Relaxed surfaces of Cu2MgGeSe4 (I-42m)

Miller indices refer to the conventional cell with roughly a = 5.8 Å, c = 11.2 Å. A slab's termination, or an adsorbate's site, needn't be the most stable one. Unless it was free, the lattice is the bulk crystal's, which may come from another functional.

A (102) slab (18 Cu, 9 Ge, 9 Mg and 36 Se atoms), relaxed in r2SCAN+rVV10 with the first 24 atoms held:
72
Lattice="5.6989 0 0 0 15.8382 0 0 0 30.3784" pbc="T T F"
Se 4.194 7.707 13.096
Mg 2.849 1.767 13.211
Se 4.355 3.862 13.214
Cu 2.849 5.727 13.211
Ge 2.849 9.687 13.211
Cu 2.849 13.646 13.211
Se 4.355 15.511 13.207
Se 4.194 11.666 13.326
Se 1.344 13.576 15.074
Cu 0 3.676 15.189
Se 1.505 5.541 15.186
Mg 0 7.636 15.189
Se 1.505 9.731 15.193
Cu 0 11.596 15.189
Ge 0 15.555 15.189
Se 1.344 1.696 15.304
Se 4.194 3.606 17.053
Cu 2.849 1.626 17.168
Ge 2.849 5.586 17.168
Cu 2.849 9.545 17.168
Se 4.355 11.41 17.164
Mg 2.849 13.505 17.168
Se 4.355 15.599 17.171
Se 4.194 7.565 17.283
Se 1.682 2.175 6.88
Se 1.347 9.98 6.972
Se 1.436 6.006 7.177
Se 1.527 13.802 7.281
Cu 0.551 3.952 7.819
Mg 0.464 0.252 7.854
Cu 0.306 11.862 7.875
Ge 0.603 8.045 8.007
Cu 2.599 1.929 9.031
Cu 2.482 9.782 9.058
Mg 2.945 5.775 9.242
Se 4.285 8.049 9.24
Se 4.081 11.714 9.167
Ge 2.841 13.777 9.233
Se 4.375 3.668 9.255
Se 4.09 15.819 9.384
Se 1.366 1.841 11.113
Ge 0.003 3.802 11.233
Cu 5.654 7.737 11.187
Se 1.459 9.632 11.238
Mg 5.667 11.751 11.214
Se 1.49 13.836 11.231
Cu 5.671 15.711 11.193
Se 1.358 5.792 11.329
Se 1.358 9.48 19.049
Se 1.49 1.436 19.148
Se 1.459 5.64 19.14
Ge 0.003 11.471 19.145
Mg 5.667 3.521 19.164
Cu 5.654 7.535 19.191
Cu 5.671 15.399 19.185
Se 1.366 13.431 19.265
Se 4.09 15.292 20.995
Ge 2.841 1.495 21.145
Se 4.285 7.223 21.139
Mg 2.945 9.497 21.136
Se 4.375 11.604 21.124
Se 4.081 3.558 21.211
Cu 2.482 5.49 21.32
Cu 2.599 13.343 21.347
Ge 0.603 7.227 22.371
Cu 0.306 3.41 22.504
Mg 0.464 15.02 22.524
Cu 0.551 11.32 22.559
Se 1.527 1.47 23.097
Se 1.436 9.266 23.201
Se 1.347 5.292 23.406
Se 1.682 13.097 23.498
